Relaxed crystal structures

Co2ZrSn (Fm-3m), relaxed in PBE:
{"group": "Fm-3m", "cell": {"a": 6.289}, "sites": [["Co", "8c", 0.25, 0.25, 0.25], ["Zr", "4a", 0, 0, 0], ["Sn", "4b", 0.5, 0.5, 0.5]]}

YZrCo4Sn2 (P4/mmm), relaxed in r2SCAN:
{"group": "P4/mmm", "cell": {"a": 4.521, "c": 6.327}, "sites": [["Y", "1a", 0, 0, 0], ["Zr", "1d", 0.5, 0.5, 0.5], ["Sn", "1c", 0.5, 0.5, 0], ["Sn", "1b", 0, 0, 0.5], ["Co", "4i", 0, 0.5, 0.2675]]}

YCoSn (F-43m), relaxed in r2SCAN:
{"group": "F-43m", "cell": {"a": 6.504}, "sites": [["Y", "4a", 0, 0, 0], ["Sn", "4b", 0.5, 0.5, 0.5], ["Co", "4c", 0.25, 0.25, 0.25]]}
